Relaxed point defects in CsRbSmYS4 (Pmma)

Each is one defect in a periodic cell, named by the atoms that it adds and removes. Nearby atoms may have rearranged, and its site needn't be the most stable one. Unless it was free, the lattice is the bulk crystal's, which may come from another functional.

S in place of one Sm atom (Cs8Rb8S33Sm7Y8, charge +1), loosely relaxed in r2SCAN:
64
Lattice="0 8.2417 -7.1339 0 -8.2417 -7.1339 -15.787 0 0" pbc="T T T"
Sm -7.942 -0.005 -14.248
S -0.483 0.001 -14.222
S -1.428 0.001 -12.315
Cs -11.903 0.001 -11.921
S -6.416 0 -11.862
Y -15.696 -2.197 -10.702
Y -7.911 -2.067 -10.685
Y -7.91 2.067 -10.686
Y -15.694 2.201 -10.702
S -14.388 0.001 -9.58
Cs -3.938 0 -9.598
S -14.333 -4.198 -9.489
Cs -3.952 -4.22 -9.459
S -9.381 -4.128 -9.511
S -9.387 0 -9.525
S -9.381 4.127 -9.51
S -14.333 4.201 -9.488
Cs -3.953 4.221 -9.46
S -6.372 -2.066 -8.356
S -1.493 -2.118 -8.39
S -6.377 2.066 -8.352
S -1.497 2.12 -8.396
Rb -11.894 -6.228 -8.272
S -6.422 -6.198 -8.321
Rb -11.812 -2.062 -8.349
Rb -11.812 2.062 -8.35
Rb -11.893 6.229 -8.272
S -6.416 6.198 -8.325
S -1.38 -6.561 -8.087
S -1.379 6.562 -8.084
Sm -0.069 0.005 -7.215
Sm -7.897 -4.116 -7.121
Sm -7.873 -0.004 -7.14
Sm -7.897 4.126 -7.121
Sm -15.718 -4.131 -7.034
Sm -15.719 4.125 -7.035
S -14.322 -2.019 -5.97
S -14.317 2.021 -5.967
S -9.384 -6.167 -5.902
Rb -4.08 -6.137 -5.901
S -9.357 -2.055 -5.926
Rb -3.967 -2.046 -5.948
Rb -3.966 2.046 -5.948
S -9.351 2.056 -5.931
Rb -4.081 6.137 -5.9
S -9.39 6.167 -5.898
S -14.289 -6.069 -5.832
S -14.295 6.071 -5.835
Cs -11.802 0.001 -4.798
Cs -11.816 -4.058 -4.718
S -6.399 -4.111 -4.705
S -1.487 -4.051 -4.686
S -6.41 0 -4.726
S -1.499 0 -4.727
Cs -11.817 4.061 -4.72
S -6.399 4.11 -4.705
S -1.488 4.054 -4.686
Y -7.909 -2.054 -3.553
Y -15.684 -1.95 -3.614
Y -15.685 1.951 -3.614
Y -7.909 2.053 -3.553
S -14.266 0 -2.492
S -9.394 0 -2.392
Cs -4.028 0.001 -2.397

S in place of one Sm atom (Cs8Rb8S33Sm7Y8, charge -1), relaxed in r2SCAN:
64
Lattice="0 8.2417 -7.1339 0 -8.2417 -7.1339 -15.787 0 0" pbc="T T T"
S -1.339 -0.192 -14.088
S -1.547 -0.262 -11.947
Cs -11.924 0.014 -11.944
S -6.414 0.012 -11.86
Y -15.648 -2.193 -10.705
Y -7.912 -2.055 -10.694
Y -7.89 2.082 -10.696
Y -15.675 2.171 -10.715
Cs -3.942 -4.005 -9.59
S -14.301 0.014 -9.551
S -14.23 -4.184 -9.467
S -9.354 -4.124 -9.499
S -9.375 0.015 -9.53
Cs -3.933 0.035 -9.512
S -9.367 4.143 -9.524
S -14.302 4.184 -9.507
Cs -3.928 4.168 -9.482
S -1.574 -5.929 -8.519
S -6.4 -2.041 -8.35
S -1.457 -2.036 -8.386
S -1.456 2.102 -8.373
S -6.391 -6.178 -8.342
Rb -11.842 -2.069 -8.346
Rb -11.837 2.083 -8.348
S -6.388 2.089 -8.346
Rb -11.961 6.249 -8.265
S -6.413 6.205 -8.333
Rb -11.975 -6.275 -8.248
S -1.546 6.221 -8.038
Sm -0.009 0 -7.181
Sm -7.916 -8.223 -7.129
Sm 0.001 -4.209 -7.121
Sm -7.861 -4.122 -7.124
Sm -7.856 0.013 -7.136
Sm -7.901 4.14 -7.13
Sm -15.655 4.109 -7.008
Rb -3.861 -6.212 -6.009
Rb -3.899 -2.08 -5.955
S -14.307 -2.04 -5.968
S -9.367 -6.156 -5.907
S -9.319 -2.05 -5.932
S -14.273 2.005 -5.946
S -9.328 2.055 -5.933
Rb -3.884 2.066 -5.916
Rb -4.067 6.132 -5.899
S -9.383 6.189 -5.91
S -14.261 -6.038 -5.796
S -14.176 5.993 -5.786
Cs -11.814 -0.009 -4.829
S -6.372 -4.119 -4.719
S -1.489 -4.088 -4.675
Cs -11.825 -4.027 -4.727
S -6.375 0.009 -4.722
S -1.503 -0.032 -4.741
Cs -11.795 3.989 -4.682
S -6.428 4.12 -4.735
S -1.444 4.08 -4.74
Y -15.663 -1.959 -3.633
Y -7.872 -2.048 -3.562
Y -7.88 2.059 -3.551
Y -15.754 1.987 -3.503
S -14.24 -0.029 -2.542
S -9.372 0.004 -2.407
Cs -3.887 0.032 -2.33

S in place of one Sm atom (Cs8Rb8S33Sm7Y8, charge -3), relaxed in r2SCAN:
64
Lattice="0 8.2417 -7.1339 0 -8.2417 -7.1339 -15.787 0 0" pbc="T T T"
Sm -7.881 0.001 -14.262
S -0.514 0.066 -12.712
Cs -11.966 0 -11.985
S -6.406 -0.002 -11.832
S -2.038 -0.049 -11.322
Y -15.759 -1.994 -10.881
Y -15.761 2.01 -10.861
Y -7.911 -2.058 -10.691
Y -7.909 2.057 -10.693
S -14.286 -4.115 -9.598
Cs -3.883 -3.967 -9.608
S -14.275 0 -9.568
Cs -3.886 3.977 -9.603
S -14.281 4.126 -9.596
S -9.356 -4.146 -9.526
S -9.406 0.001 -9.535
S -9.356 4.144 -9.527
Cs -4.041 0.003 -9.111
S -1.578 -5.994 -8.543
S -1.575 6.004 -8.529
Rb -11.945 -2.107 -8.373
Rb -11.943 2.107 -8.375
Rb -12.013 -6.245 -8.338
S -6.393 -6.181 -8.345
S -6.459 -2.08 -8.326
S -1.459 -2.066 -8.343
S -6.459 2.082 -8.325
S -1.459 2.066 -8.349
S -6.396 6.18 -8.345
Rb -12.015 6.253 -8.333
Sm -15.752 -4.207 -7.2
Sm -0.006 -0.003 -7.18
Sm -15.751 4.205 -7.2
Sm -7.897 -4.139 -7.131
Sm -7.91 0 -7.129
Sm -7.902 4.139 -7.13
Rb -3.777 -6.246 -6.067
Rb -3.816 6.202 -6.076
S -14.307 -2.035 -5.983
S -14.305 2.034 -5.987
S -9.367 -6.187 -5.912
S -14.039 -5.873 -5.867
S -9.332 -2.054 -5.917
Rb -3.83 -2.141 -5.909
S -9.335 2.053 -5.917
Rb -3.83 2.133 -5.906
S -14.05 5.873 -5.864
S -9.367 6.188 -5.91
Cs -11.884 -0.001 -4.871
S -1.492 -4.19 -4.814
S -1.536 0.001 -4.793
S -1.488 4.19 -4.823
S -6.42 -4.141 -4.74
Cs -11.834 -3.929 -4.687
S -6.371 -0.001 -4.748
Cs -11.836 3.933 -4.687
S -6.421 4.14 -4.741
Y -7.859 -2.053 -3.562
Y -7.859 2.052 -3.561
Y -15.778 -2.023 -3.544
Y -15.777 2.031 -3.55
S -14.242 0.004 -2.622
S -9.354 0.001 -2.412
Cs -3.807 0.001 -2.35

S in place of one Sm atom (Cs8Rb8S33Sm7Y8, charge -2, atomic moments summing to 0.6 μB), relaxed in r2SCAN:
64
Lattice="0 8.2417 -7.1339 0 -8.2417 -7.1339 -15.787 0 0" pbc="T T T"
S -0.142 0.02 -12.761
Cs -11.921 0 -11.936
S -6.408 -0.001 -11.867
S -1.85 -0.01 -11.608
Y -15.714 -2.053 -10.754
Y -15.714 2.055 -10.753
Y -7.912 -2.058 -10.71
Y -7.911 2.059 -10.71
S -14.278 -4.119 -9.554
Cs -3.915 -4.017 -9.592
Cs -3.914 4.019 -9.592
S -14.277 4.12 -9.553
S -9.368 -4.136 -9.538
S -14.255 0 -9.505
S -9.397 0 -9.542
S -9.368 4.136 -9.537
Cs -4.007 0.001 -9.343
S -1.575 -6.014 -8.478
S -1.575 6.016 -8.476
S -6.417 -6.179 -8.364
S -1.475 -2.039 -8.371
S -1.473 2.039 -8.371
S -6.421 6.179 -8.361
Rb -11.986 -6.248 -8.339
Rb -11.903 -2.099 -8.336
S -6.441 -2.067 -8.346
Rb -11.903 2.099 -8.336
S -6.437 2.067 -8.349
Rb -11.987 6.25 -8.336
Sm -0.028 -4.179 -7.178
Sm -0.028 4.181 -7.178
Sm -7.903 -4.13 -7.143
Sm -15.785 -0.001 -7.132
Sm -7.896 0.003 -7.14
Sm -7.904 4.125 -7.144
Rb -3.892 -6.163 -6.071
Rb -3.897 6.155 -6.072
S -14.327 -2.059 -5.955
S -14.328 2.06 -5.957
S -9.384 -6.182 -5.927
S -14.116 -5.927 -5.85
S -9.349 -2.051 -5.936
Rb -3.866 -2.105 -5.92
S -9.353 2.052 -5.933
Rb -3.867 2.104 -5.92
S -9.38 6.183 -5.93
S -14.122 5.933 -5.847
Cs -11.887 0.001 -4.867
S -1.489 -4.198 -4.774
S -6.422 -4.135 -4.753
S -1.536 0 -4.765
S -6.423 4.135 -4.753
S -1.489 4.195 -4.774
Cs -11.833 -3.978 -4.709
S -6.382 0 -4.747
Cs -11.834 3.982 -4.711
Y -7.877 -2.055 -3.581
Y -7.877 2.055 -3.581
Y -0.003 -2.016 -3.512
Y -0.003 2.018 -3.513
S -14.25 0.001 -2.591
S -9.371 0 -2.427
Cs -3.833 0 -2.331
Sm -7.901 0.003 -0.014

S in place of one Y atom (Cs8Rb8S33Sm8Y7, charge +1), loosely relaxed in r2SCAN:
64
Lattice="0 8.2417 -7.1339 0 -8.2417 -7.1339 -15.787 0 0" pbc="T T T"
Cs -11.764 -0.041 -11.922
S -6.383 -0.002 -11.884
S -1.298 0.152 -11.761
S -15.646 1.502 -10.991
Y -15.75 -2.265 -10.726
Y -7.887 -2.058 -10.712
Y -7.894 2.057 -10.712
S -14.478 0.224 -9.784
S -14.264 -4.122 -9.461
S -9.382 -4.12 -9.548
Cs -3.957 -4.139 -9.49
S -9.405 -0.004 -9.542
Cs -3.96 0.027 -9.519
S -9.385 4.113 -9.549
Cs -3.913 4.075 -9.546
S -14.228 4.246 -9.479
Rb -11.712 -6.191 -8.386
S -6.411 -6.186 -8.353
S -6.415 -2.059 -8.361
S -1.449 -2.031 -8.425
S -6.424 2.047 -8.356
S -6.409 6.162 -8.357
S -1.431 -6.216 -8.308
Rb -11.738 -2.086 -8.308
Rb -11.829 2.126 -8.343
Rb -11.808 6.195 -8.321
S -1.5 6.173 -8.328
S -1.61 2.032 -8.149
Sm -15.775 4.038 -7.236
Sm -7.886 -4.125 -7.14
Sm -0.14 -4.032 -7.088
Sm -7.902 -0.004 -7.139
Sm -7.898 4.104 -7.147
Sm -0.147 0.075 -7.04
S -14.315 -2.049 -5.991
Rb -4.005 -1.98 -5.964
Rb -4.054 6.114 -5.977
S -9.391 -6.191 -5.941
Rb -3.973 -6.117 -5.937
S -9.386 -2.08 -5.934
S -14.302 2.027 -5.927
S -9.387 2.053 -5.933
Rb -3.99 2.061 -5.871
S -14.331 6.178 -5.899
S -9.365 6.174 -5.931
S -14.498 -6.309 -5.576
S -1.603 -3.947 -4.846
Cs -11.834 -0.027 -4.77
Cs -11.831 4.102 -4.789
Cs -11.862 -4.137 -4.749
S -6.413 -4.128 -4.745
S -6.423 -0.006 -4.74
S -1.468 0.018 -4.659
S -6.412 4.12 -4.734
S -1.478 4.132 -4.714
Y -15.775 -2.172 -3.607
Y -7.895 -2.071 -3.579
Y -15.772 2.045 -3.556
Y -7.893 2.048 -3.582
S -14.261 0.039 -2.379
S -9.377 -0.006 -2.405
Cs -3.966 -0.008 -2.383
Sm -15.762 -0.117 -0.153
Sm -7.88 -0.01 -0.012

S in place of one Y atom (Cs8Rb8S33Sm8Y7, charge -1), loosely relaxed in r2SCAN:
64
Lattice="0 8.2417 -7.1339 0 -8.2417 -7.1339 -15.787 0 0" pbc="T T T"
S -1.738 -0.368 -12.174
S -6.408 -0.004 -11.873
Cs -11.941 0.079 -11.8
Y -0.213 -2.107 -10.825
Y -7.886 -2.048 -10.707
Y -7.888 2.066 -10.716
S -0.326 1.727 -9.867
S -14.345 -4.014 -9.602
Cs -3.863 0.044 -9.616
S -14.66 0.228 -9.552
Cs -3.88 4.089 -9.582
S -9.367 -4.11 -9.541
Cs -3.927 -4.109 -9.536
S -9.392 0.008 -9.529
S -9.373 4.124 -9.537
S -13.979 4.501 -9.356
Rb -11.875 -6.143 -8.462
S -6.39 -6.182 -8.357
S -1.497 -6.171 -8.382
S -6.403 -2.044 -8.363
S -1.498 -2.043 -8.352
Rb -11.87 2.144 -8.351
S -6.4 2.063 -8.352
S -1.434 6.096 -8.409
S -6.424 6.157 -8.371
Rb -11.79 -2.102 -8.316
Rb -11.788 6.443 -8.217
S -1.481 2.017 -8.126
Sm -15.599 4.182 -7.209
Sm -7.869 -8.235 -7.137
Sm -0.001 -8.215 -7.114
Sm -15.78 -4.192 -7.074
Sm -7.867 -4.132 -7.142
Sm -7.885 0.003 -7.144
Sm -7.909 4.118 -7.144
Sm -0.019 -0.135 -6.946
S -14.177 -6.209 -6.193
Rb -3.991 5.976 -6.092
S -14.224 -2.086 -5.971
Rb -3.931 -2.014 -5.986
S -14.262 2.01 -5.965
S -9.366 -6.194 -5.94
Rb -3.794 -6.182 -5.915
S -9.363 -2.074 -5.944
Rb -4.016 2.018 -5.885
S -9.378 2.052 -5.928
S -9.367 6.203 -5.909
S -14.286 6.221 -5.843
S -1.549 -3.908 -4.835
S -1.507 4.021 -4.837
Cs -11.853 4.127 -4.779
Cs -11.892 -4.186 -4.744
S -6.399 -4.126 -4.745
Cs -11.836 -0.041 -4.73
S -6.41 -0.007 -4.733
S -1.505 0.025 -4.688
S -6.426 4.115 -4.74
Y -7.891 -2.078 -3.579
Y -15.762 2.081 -3.57
Y -7.883 2.063 -3.571
Y -15.715 -2.144 -3.53
S -14.323 0.057 -2.456
S -9.333 0.013 -2.418
Cs -3.908 -0.046 -2.326

S in place of one Y atom (Cs8Rb8S33Sm8Y7, charge -3), loosely relaxed in r2SCAN:
64
Lattice="0 8.2417 -7.1339 0 -8.2417 -7.1339 -15.787 0 0" pbc="T T T"
Sm -15.758 0.093 -14.159
S -1.997 -0.679 -12.278
S -6.387 -0.007 -11.877
Cs -11.974 0.125 -11.808
S -0.725 0.739 -11.467
Y -7.887 -2.029 -10.696
Y -15.753 -1.901 -10.673
Y -7.873 2.066 -10.707
S -14.315 -4.067 -9.574
Cs -3.791 0.134 -9.582
Cs -3.778 4.054 -9.599
S -9.33 -4.107 -9.536
Cs -3.87 -4.041 -9.491
S -9.356 0.016 -9.526
S -9.37 4.118 -9.535
S -14.154 4.379 -9.343
S -14.023 -0.259 -9.235
Rb -11.839 -6.151 -8.559
S -6.395 -2.019 -8.357
S -1.483 -1.967 -8.373
S -6.44 6.164 -8.374
S -1.484 6.178 -8.369
S -6.387 -6.175 -8.348
S -1.512 -6.143 -8.296
Rb -11.999 2.096 -8.35
S -6.407 2.079 -8.327
Rb -11.853 -2.258 -8.189
Rb -11.906 6.362 -8.234
S -1.635 2.094 -7.975
Sm -15.758 0.067 -7.158
Sm -0.012 4.127 -7.16
Sm -7.878 -8.226 -7.124
Sm -15.745 -4.094 -7.066
Sm -7.852 -4.112 -7.128
Sm -7.888 0.014 -7.134
Sm -7.935 4.117 -7.142
S -14.026 -6.073 -6.338
Rb -4.099 5.748 -6.186
Rb -3.867 -1.875 -6.015
S -9.348 -6.162 -5.935
Rb -3.737 -6.163 -5.856
S -9.348 -2.068 -5.919
S -14.277 -2.045 -5.859
S -14.248 2.102 -5.882
S -9.386 2.062 -5.912
S -14.297 6.242 -5.881
S -9.365 6.215 -5.91
Rb -3.872 2.033 -5.734
S -1.619 -3.814 -4.904
Cs -11.889 -0.022 -4.758
Cs -11.889 4.207 -4.756
Cs -11.95 -4.151 -4.669
S -6.381 -4.114 -4.738
S -6.422 0.001 -4.714
S -1.448 0.044 -4.661
S -6.453 4.106 -4.72
S -1.46 4.115 -4.66
Y -7.889 -2.08 -3.579
Y -7.891 2.058 -3.558
Y -15.773 -2.101 -3.54
Y -15.777 2.103 -3.544
S -9.343 -0.006 -2.406
S -14.31 0.055 -2.385
Cs -3.872 -0.021 -2.328

S in place of one Y atom (Cs8Rb8S33Sm8Y7, charge -5), loosely relaxed in r2SCAN:
64
Lattice="0 8.2417 -7.1339 0 -8.2417 -7.1339 -15.787 0 0" pbc="T T T"
S -1.66 -0.309 -12.132
S -6.42 0.008 -11.874
Cs -12.018 0.075 -11.887
Y -15.732 -2.06 -10.784
Y -7.904 -2.035 -10.71
Y -7.92 2.059 -10.706
S -14.308 -4.221 -9.6
Cs -3.766 0.115 -9.631
Cs -3.761 3.998 -9.632
S -9.343 -4.135 -9.55
Cs -3.84 -3.996 -9.455
S -9.387 -0.009 -9.546
S -9.387 4.127 -9.547
S -13.897 -0.683 -9.439
S -13.89 4.806 -9.436
S -15.51 2.062 -9.343
Rb -12.332 2.061 -8.598
Rb -11.924 -6.181 -8.537
S -1.481 -2.008 -8.471
S -1.48 6.124 -8.47
S -6.367 -6.183 -8.38
S -1.568 -6.184 -8.376
S -6.43 -2.021 -8.365
S -6.482 2.059 -8.359
S -6.43 6.14 -8.366
Rb -11.834 -2.432 -8.148
Rb -11.834 6.559 -8.143
Sm -0.051 0.206 -7.464
S -2.275 2.055 -7.532
Sm -0.048 3.913 -7.461
Sm -15.784 -4.113 -7.141
Sm -7.852 -4.13 -7.142
Sm -7.928 0.015 -7.143
Sm -7.928 4.104 -7.144
Sm -15.784 8.231 -7.141
S -14.168 -6.183 -6.3
Rb -3.782 -1.729 -6.121
Rb -3.783 5.844 -6.124
S -9.356 -6.182 -5.967
S -14.303 -2.066 -5.999
S -14.305 6.182 -5.999
Rb -3.71 -6.183 -5.895
S -9.352 -2.101 -5.922
S -14.274 2.058 -5.913
S -9.402 2.06 -5.909
S -9.352 6.218 -5.922
Rb -3.996 2.059 -5.177
S -1.658 -3.815 -4.998
Cs -12.017 -4.2 -4.754
Cs -11.967 -0.073 -4.811
Cs -11.967 4.19 -4.815
S -6.422 -4.132 -4.74
S -6.462 -0.029 -4.718
S -1.452 0.01 -4.694
S -6.462 4.148 -4.72
S -1.453 4.105 -4.697
Y -15.73 -2.066 -3.649
Y -7.904 -2.089 -3.577
Y -7.905 2.06 -3.581
Y -0.016 2.058 -3.629
S -14.308 0.098 -2.465
S -9.341 0.013 -2.415
Cs -3.84 -0.129 -2.32
Sm -7.851 0.006 -0.006

S in place of one Y atom (Cs8Rb8S33Sm8Y7, charge -2, atomic moments summing to 0.6 μB), loosely relaxed in r2SCAN:
64
Lattice="0 8.2417 -7.1339 0 -8.2417 -7.1339 -15.787 0 0" pbc="T T T"
Sm -15.784 0.035 -14.234
S -1.628 -0.261 -12.056
S -6.406 0 -11.897
Cs -11.928 0.069 -11.906
Y -0.031 -2.031 -10.755
Y -7.898 -2.04 -10.728
Y -7.893 2.058 -10.73
S -14.332 -4.122 -9.595
S -9.355 -4.12 -9.565
S -9.385 0.003 -9.555
Cs -3.881 0.017 -9.637
S -9.386 4.114 -9.558
Cs -3.88 4.101 -9.637
Cs -3.891 -4.074 -9.509
S -14.099 -0.305 -9.433
S -14.095 4.423 -9.433
S -0.24 2.059 -9.212
Rb -11.894 -6.182 -8.5
S -6.388 -6.186 -8.379
S -1.524 -6.183 -8.373
S -6.414 -2.036 -8.386
S -1.468 -1.994 -8.394
Rb -11.962 2.06 -8.391
S -6.405 2.059 -8.355
S -1.471 6.113 -8.394
S -6.412 6.158 -8.386
Rb -11.837 -2.222 -8.279
Rb -11.836 6.342 -8.278
S -1.849 2.059 -7.913
Sm -7.868 -4.124 -7.162
Sm -15.711 0.008 -7.18
Sm -7.91 -0.001 -7.161
Sm -15.711 4.113 -7.182
Sm -7.91 4.121 -7.164
Sm -15.785 -4.161 -7.1
S -14.167 -6.183 -6.24
Rb -3.896 -1.915 -6.054
Rb -3.896 6.03 -6.055
S -9.351 -6.181 -5.966
Rb -3.766 -6.182 -5.911
S -14.281 -2.068 -5.948
S -9.365 -2.082 -5.942
S -14.249 2.061 -5.896
S -9.386 2.061 -5.944
S -14.278 6.185 -5.948
S -9.369 6.198 -5.941
Rb -4.048 2.058 -5.727
S -1.626 -3.862 -4.922
Cs -11.928 -4.192 -4.772
S -6.41 -4.122 -4.765
Cs -11.869 -0.045 -4.769
Cs -11.869 4.162 -4.769
S -6.432 -0.009 -4.744
S -1.478 0.031 -4.748
S -6.433 4.126 -4.746
S -1.477 4.084 -4.749
Y -7.898 -2.083 -3.592
Y -0.03 -2.095 -3.617
Y -7.899 2.059 -3.585
Y 0.001 2.057 -3.574
S -14.33 -0.001 -2.461
Cs -3.89 -0.051 -2.375
S -9.353 -0.002 -2.428
Sm -7.869 -0.001 -0.023

Cs in place of one S atom (Cs9Rb8S31Sm8Y8, charge +1, atomic moments summing to 0.9 μB), loosely relaxed in r2SCAN:
64
Lattice="0 8.2417 -7.1339 0 -8.2417 -7.1339 -15.787 0 0" pbc="T T T"
Cs -11.737 -0.001 -12.08
S -6.429 -0.001 -11.862
S -1.356 -0.001 -11.806
Y -0.258 -2.425 -10.993
Y -0.257 2.423 -10.994
Y -7.893 -2.066 -10.707
Y -7.893 2.063 -10.707
S -14.285 -4.018 -9.619
Cs -3.928 -0.001 -9.564
S -14.285 4.016 -9.619
S -9.354 -4.138 -9.535
Cs -3.929 -4.118 -9.471
S -9.484 -0.001 -9.517
S -9.354 4.135 -9.535
Cs -3.929 4.116 -9.47
Cs -14.131 -0.002 -9.342
S -1.334 -1.943 -8.498
S -1.336 1.94 -8.501
Rb -11.861 -6.173 -8.368
S -6.418 -2.044 -8.363
S -6.422 2.041 -8.36
Rb -11.862 6.171 -8.368
S -6.412 -6.174 -8.32
S -1.461 -6.155 -8.31
S -6.409 6.172 -8.322
S -1.458 6.154 -8.308
Rb -11.579 -2.287 -8.196
Rb -11.58 2.284 -8.196
Sm -15.749 -4.036 -7.225
Sm -15.75 4.03 -7.226
Sm -7.855 -4.119 -7.122
Sm -7.882 -0.004 -7.125
Sm -7.854 4.121 -7.122
Sm -0.38 0.001 -6.707
Rb -4.053 -2.003 -5.965
S -14.327 -1.929 -5.999
S -14.325 1.927 -5.997
Rb -4.052 2.001 -5.965
S -9.369 -6.162 -5.934
Rb -3.958 -6.185 -5.943
S -14.302 -6.138 -5.922
S -9.334 -2.062 -5.896
S -9.33 2.059 -5.899
S -14.306 6.136 -5.924
S -9.372 6.159 -5.931
Rb -3.959 6.182 -5.943
S -1.639 -3.906 -4.876
S -1.639 3.904 -4.876
Cs -11.861 -4.072 -4.785
Cs -11.827 -0.001 -4.761
Cs -11.861 4.07 -4.784
S -6.396 -4.127 -4.715
S -6.406 -0.001 -4.712
S -6.396 4.124 -4.715
S -1.656 -0.001 -4.461
Y -7.879 -2.053 -3.542
Y -15.776 -2.034 -3.508
Y -15.777 2.032 -3.508
Y -7.879 2.05 -3.542
S -14.242 -0.001 -2.388
S -9.38 -0.002 -2.384
Cs -3.974 -0.001 -2.206
Sm -15.749 0.001 -0.009
Sm -7.891 -0.004 -0.002

Cs in place of one S atom (Cs9Rb8S31Sm8Y8, charge +3), relaxed in r2SCAN:
64
Lattice="0 8.2417 -7.1339 0 -8.2417 -7.1339 -15.787 0 0" pbc="T T T"
Sm -15.766 -0.004 -14.24
Cs -11.628 -0.001 -12.164
S -6.435 -0.001 -11.854
S -1.371 -0.002 -11.783
Y -0.335 -2.425 -10.98
Y -0.333 2.42 -10.978
Y -7.902 -2.07 -10.707
Y -7.902 2.069 -10.707
S -14.331 -4.019 -9.641
S -14.331 4.016 -9.64
S -9.352 -4.145 -9.537
Cs -3.997 -4.125 -9.467
Cs -14.07 -0.006 -9.454
S -9.501 -0.001 -9.532
Cs -4.011 -0.001 -9.538
S -9.352 4.144 -9.537
Cs -3.997 4.123 -9.467
S -1.336 -1.939 -8.483
S -1.333 1.936 -8.48
Rb -11.751 -6.174 -8.366
S -6.432 -2.038 -8.364
S -6.43 2.037 -8.366
Rb -11.751 6.172 -8.365
S -6.404 -6.177 -8.329
S -1.415 -6.153 -8.321
S -1.418 6.15 -8.323
S -6.405 6.175 -8.327
Rb -11.522 -2.289 -8.182
Rb -11.524 2.286 -8.184
Sm -15.745 -4.031 -7.235
Sm -15.745 4.031 -7.234
Sm -7.855 -4.119 -7.126
Sm -7.9 0.001 -7.124
Sm -7.856 4.114 -7.126
Sm -0.354 -0.003 -6.735
Rb -4.132 -2.019 -5.957
S -14.336 -1.936 -6
S -14.338 1.933 -6.001
Rb -4.133 2.016 -5.958
S -9.36 -6.155 -5.942
Rb -4.054 -6.184 -5.946
S -9.332 -2.065 -5.89
S -9.335 2.063 -5.889
S -9.359 6.153 -5.943
Rb -4.054 6.182 -5.946
S -14.345 -6.141 -5.842
S -14.341 6.138 -5.839
S -1.605 -3.871 -4.887
S -1.607 3.865 -4.889
Cs -11.786 -4.081 -4.766
Cs -11.786 4.08 -4.766
S -6.394 -4.13 -4.717
Cs -11.771 -0.001 -4.746
S -6.409 -0.001 -4.718
S -6.395 4.129 -4.717
S -1.606 -0.002 -4.487
Y -7.87 -2.054 -3.548
Y -15.745 -2.017 -3.486
Y -15.746 2.013 -3.486
Y -7.87 2.053 -3.549
S -14.259 -0.002 -2.363
S -9.371 -0.001 -2.388
Cs -4.014 -0.001 -2.249
Sm -7.88 0.001 -0.007

Cs in place of one S atom (Cs9Rb8S31Sm8Y8, charge -1), relaxed in r2SCAN:
64
Lattice="0 8.2417 -7.1339 0 -8.2417 -7.1339 -15.787 0 0" pbc="T T T"
Sm -7.882 0 -14.265
Cs -11.751 0 -12.072
S -6.411 0 -11.851
S -1.328 0 -11.797
Y -0.22 -2.419 -10.967
Y -0.22 2.419 -10.967
Y -7.891 -2.061 -10.7
Y -7.891 2.061 -10.7
S -14.242 -4.017 -9.6
Cs -3.901 0 -9.558
S -14.242 4.017 -9.6
S -9.343 -4.139 -9.538
Cs -3.906 -4.115 -9.465
S -9.48 0 -9.511
S -9.343 4.139 -9.538
Cs -3.906 4.115 -9.465
Cs -14.118 0 -9.276
S -1.339 -1.937 -8.469
S -1.339 1.937 -8.469
Rb -11.873 -6.177 -8.352
S -6.389 -2.043 -8.354
S -6.389 2.043 -8.354
Rb -11.873 6.177 -8.352
S -6.386 -6.173 -8.307
S -1.482 -6.162 -8.297
S -6.385 6.173 -8.308
S -1.481 6.162 -8.297
Rb -11.573 -2.293 -8.188
Rb -11.573 2.293 -8.188
Sm -15.745 -4.045 -7.223
Sm -15.745 4.045 -7.223
Sm -7.843 -4.12 -7.116
Sm -7.872 0 -7.128
Sm -7.843 4.12 -7.116
Sm -0.329 0 -6.682
Rb -4.014 -2.004 -5.976
S -14.293 -1.946 -5.992
S -14.292 1.945 -5.991
Rb -4.014 2.004 -5.976
S -9.374 -6.162 -5.932
Rb -3.93 -6.184 -5.94
S -14.292 -6.134 -5.937
S -9.333 -2.061 -5.892
S -9.332 2.061 -5.892
S -14.293 6.134 -5.938
S -9.375 6.162 -5.931
Rb -3.93 6.184 -5.94
S -1.626 -3.929 -4.857
S -1.626 3.929 -4.857
Cs -11.861 -4.081 -4.79
Cs -11.821 0 -4.764
Cs -11.861 4.081 -4.79
S -6.374 -4.124 -4.704
S -6.375 0 -4.712
S -6.374 4.124 -4.704
S -1.657 0 -4.451
Y -15.768 -2.043 -3.504
Y -7.863 -2.048 -3.542
Y -15.768 2.043 -3.504
Y -7.863 2.048 -3.542
S -14.221 0 -2.393
S -9.372 0 -2.386
Cs -3.959 0 -2.202
Sm -15.729 0 -0.023
